Relaxed point defects in WS3Cs (Immm)

Each is one defect in a periodic cell, named by the atoms that it adds and removes. Nearby atoms may have rearranged, and its site needn't be the most stable one. Unless it was free, the lattice is the bulk crystal's, which may come from another functional.

One W vacancy (Cs12S36W11), relaxed in r2SCAN+rVV10:
59
Lattice="4.8538 10.9226 4.3738 0 21.8452 0 0 14.5634 17.4954" pbc="T T T"
S 0.037 7.232 1.776
S 0.055 14.54 1.822
Cs 0.02 3.618 2.117
Cs 0.281 10.888 2.148
W 3.824 10.819 4.349
S 2.253 16.314 4.422
W 3.434 18.138 4.372
S 2.269 19.972 4.392
W 3.444 25.464 4.422
S 2.534 9.064 4.467
S 2.546 12.599 4.49
S 2.296 23.624 4.459
S 2.251 27.282 4.459
Cs 0.106 10.88 6.55
Cs 4.803 29.023 6.557
S 4.788 32.739 6.571
S 0.001 21.811 6.87
S 2.523 12.704 8.726
W 1.336 14.526 8.708
S 2.518 16.349 8.718
S 2.601 20.004 8.688
W 1.413 21.823 8.687
S 2.59 23.644 8.683
S 2.498 27.24 8.787
W 1.341 29.076 8.762
S 2.539 30.892 8.785
S 0 21.826 10.507
Cs 4.827 29.088 11.026
Cs 4.8 36.374 11.02
S 4.806 25.443 11.247
S 4.844 18.174 11.276
S 2.209 16.357 13.014
S 2.224 20.007 13.04
S 2.19 23.629 13.045
S 2.194 27.272 13.047
W 3.391 18.178 13.059
W 3.375 25.448 13.051
S 2.266 30.911 13.068
W 3.447 32.734 13.062
S 2.251 34.549 13.052
S 4.765 25.45 14.885
S 4.745 40.007 14.921
Cs 4.827 21.805 15.129
Cs 4.82 29.116 15.137
Cs 4.598 36.4 15.246
S 2.552 23.585 17.34
S 2.549 19.924 17.399
W 1.378 21.759 17.403
S 2.572 27.337 17.366
W 1.387 29.156 17.442
S 2.529 31.01 17.421
S 2.296 37.836 17.701
S 1.365 36.118 18.197
Cs 4.756 43.664 19.68
S 4.578 25.402 19.776
Cs 4.824 28.967 19.779
Cs 4.799 36.408 19.806
S 4.776 32.676 19.999
S 4.776 40.053 20.043
